Relaxed structures from a DFT study of Ge on Ni's site in NiAl (Pm-3m)

They can include metastable forms and reference structures, such as a clean host or a free molecule. Learned potentials proposed many of the starting structures, and made any amorphous part.

A periodic cell (Al64GeNi63), relaxed in PBEsol:
128
Lattice="11.4477 0 0 0 11.4477 0 0 0 11.4477" pbc="T T T"
Ge 0.008 0.005 0.001
Ni 2.847 0.001 -0.001
Ni 5.725 0 -0.001
Ni 8.59 0 -0.001
Ni 0.001 2.848 -0.001
Ni 2.858 2.858 -0.001
Ni 5.724 2.861 -0.001
Ni 8.59 2.856 -0.001
Ni 0.001 5.725 -0.001
Ni 2.862 5.723 -0.001
Ni 5.724 5.724 -0.001
Ni 8.587 5.724 -0.001
Ni 0.001 8.591 -0.001
Ni 5.724 8.587 -0.001
Al 4.298 1.428 1.427
Al 7.149 1.429 1.428
Al 1.428 4.298 1.427
Al 4.293 4.293 1.427
Al 7.155 4.293 1.426
Al 10.02 4.297 1.427
Al 1.429 7.149 1.428
Al 10.02 7.15 1.427
Al 4.293 7.155 1.427
Al 7.156 7.155 1.426
Al 4.297 10.02 1.427
Al 7.15 10.019 1.427
Al 1.494 1.493 1.493
Al 9.956 1.49 1.489
Al 1.491 9.955 1.49
Al 9.959 9.959 1.487
Ni 0.001 0 2.849
Ni 2.858 -0.001 2.857
Ni 5.724 -0.001 2.86
Ni 8.59 -0.001 2.856
Ni 0 2.858 2.857
Ni 2.893 2.892 2.891
Ni 5.724 2.864 2.863
Ni 8.557 2.89 2.89
Ni 0 5.724 2.86
Ni 2.864 5.724 2.863
Ni 5.725 5.724 2.853
Ni 8.585 5.724 2.862
Ni 0 8.59 2.856
Ni 2.891 8.556 2.89
Ni 5.724 8.584 2.862
Ni 8.558 8.558 2.888
Al 1.429 1.428 4.297
Al 4.293 1.427 4.292
Al 7.155 1.427 4.292
Al 10.02 1.428 4.296
Al 1.428 4.293 4.292
Al 4.303 4.303 4.302
Al 7.147 4.302 4.301
Al 10.02 4.293 4.292
Al 4.303 7.146 4.301
Al 7.147 7.146 4.301
Al 1.428 7.155 4.292
Al 10.02 7.155 4.292
Al 1.428 10.019 4.297
Al 4.293 10.02 4.292
Al 7.155 10.02 4.292
Al 10.02 10.02 4.296
Ni 0 0 5.723
Ni 2.862 0 5.723
Ni 5.724 0 5.723
Ni 8.587 0 5.723
Ni 0 2.861 5.723
Ni 2.864 2.864 5.723
Ni 5.725 2.854 5.723
Ni 8.584 2.863 5.723
Ni 0 5.724 5.723
Ni 2.854 5.724 5.723
Ni 5.726 5.725 5.723
Ni 8.594 5.724 5.723
Ni 0 8.587 5.723
Ni 2.864 8.584 5.723
Ni 5.725 8.593 5.723
Ni 8.585 8.585 5.723
Al 1.429 1.428 7.148
Al 10.02 1.428 7.149
Al 4.303 4.302 7.144
Al 7.147 4.302 7.145
Al 4.302 7.146 7.145
Al 7.147 7.147 7.146
Al 1.428 10.019 7.149
Al 10.02 10.02 7.15
Al 4.293 1.427 7.154
Al 7.156 1.427 7.154
Al 1.428 4.293 7.154
Al 10.02 4.293 7.154
Al 1.427 7.155 7.154
Al 10.02 7.155 7.154
Al 4.293 10.02 7.154
Al 7.156 10.02 7.154
Ni 0.001 0.001 8.593
Ni 2.857 -0.001 8.588
Ni 5.724 0 8.586
Ni 8.591 -0.001 8.59
Ni 0 2.857 8.589
Ni 2.892 2.891 8.555
Ni 5.724 2.863 8.583
Ni 8.558 2.89 8.557
Ni 0 5.723 8.586
Ni 2.864 5.724 8.583
Ni 5.725 5.724 8.593
Ni 8.585 5.724 8.584
Ni 0 8.59 8.59
Ni 2.891 8.557 8.556
Ni 5.724 8.584 8.584
Ni 8.559 8.559 8.558
Al 4.298 1.428 10.019
Al 7.15 1.428 10.018
Al 1.493 1.492 9.953
Al 9.958 1.489 9.957
Al 1.428 4.297 10.019
Al 4.293 4.293 10.019
Al 7.155 4.293 10.019
Al 10.02 4.297 10.019
Al 1.429 7.149 10.018
Al 10.02 7.15 10.019
Al 4.293 7.155 10.019
Al 7.156 7.155 10.019
Al 1.49 9.956 9.956
Al 4.297 10.02 10.019
Al 7.15 10.019 10.018
Al 9.96 9.96 9.96
Ni 2.857 8.589 11.447
Ni 8.591 8.591 11.446
